Relaxed crystal structures

CeTm2O4 (I4/mmm), relaxed in r2SCAN+U:
{"group": "I4/mmm", "cell": {"a": 3.197, "c": 19.082}, "sites": [["Ce", "2a", 0, 0, 0], ["Tm", "4e", 0, 0, 0.3228], ["O", "4e", 0, 0, 0.196], ["O", "4e", 0, 0, 0.4311]]}

CeTm2O4 (Pnma), relaxed in r2SCAN+U:
{"group": "Pnma", "cell": {"a": 9.675, "b": 3.362, "c": 11.722}, "sites": [["Ce", "4c", 0.7423, 0.25, 0.6485], ["Tm", "4c", 0.4278, 0.25, 0.1127], ["Tm", "4c", 0.4022, 0.25, 0.6033], ["O", "4c", 0.2256, 0.25, 0.1945], ["O", "4c", 0.1322, 0.25, 0.4875], ["O", "4c", 0.4989, 0.25, 0.7849], ["O", "4c", 0.4361, 0.25, 0.4147]]}

CeTm2O4 (C2/m), relaxed in r2SCAN+U:
{"group": "C2/m", "cell": {"a": 13.701, "b": 3.514, "c": 8.727, "beta": 96.8}, "sites": [["Tm", "4i", 0.6355, 0, 0.485], ["Tm", "4i", 0.6988, 0, 0.1464], ["Ce", "4i", 0.9623, 0, 0.1949], ["O", "4i", 0.1382, 0, 0.2968], ["O", "4i", 0.8252, 0, 0.0131], ["O", "4i", 0.8043, 0, 0.3708], ["O", "4i", 0.4793, 0, 0.3587]]}

CeTm2O4 (C2/m), relaxed in r2SCAN+U:
{"group": "C2/m", "cell": {"a": 14.174, "b": 3.548, "c": 8.674, "beta": 101.09}, "sites": [["Ce", "4i", 0.6354, 0, 0.4847], ["Tm", "4i", 0.6912, 0, 0.1298], ["Tm", "4i", 0.9654, 0, 0.187], ["O", "4i", 0.1235, 0, 0.2697], ["O", "4i", 0.8247, 0, 0.0309], ["O", "4i", 0.7879, 0, 0.3654], ["O", "4i", 0.4687, 0, 0.3297]]}

CeTm2O4 (R-3m), relaxed in r2SCAN+U:
{"group": "R-3m", "cell": {"a": 3.553, "c": 26.535}, "sites": [["Ce", "3a", 0, 0, 0], ["Tm", "6c", 0, 0, 0.2214], ["O", "6c", 0, 0, 0.1351], ["O", "6c", 0, 0, 0.3913]]}

CeTm2O4 (R-3m), relaxed in r2SCAN+U:
{"group": "R-3m", "cell": {"a": 3.577, "c": 104.018}, "sites": [["Ce", "6c", 0, 0, 0.0416], ["Ce", "6c", 0, 0, 0.3476], ["Tm", "6c", 0, 0, 0.0979], ["Tm", "6c", 0, 0, 0.1529], ["Tm", "6c", 0, 0, 0.208], ["Tm", "6c", 0, 0, 0.2631], ["O", "3a", 0, 0, 0], ["O", "3b", 0, 0, 0.5], ["O", "6c", 0, 0, 0.076], ["O", "6c", 0, 0, 0.1311], ["O", "6c", 0, 0, 0.1862], ["O", "6c", 0, 0, 0.2412], ["O", "6c", 0, 0, 0.3054], ["O", "6c", 0, 0, 0.3898], ["O", "6c", 0, 0, 0.4449]]}
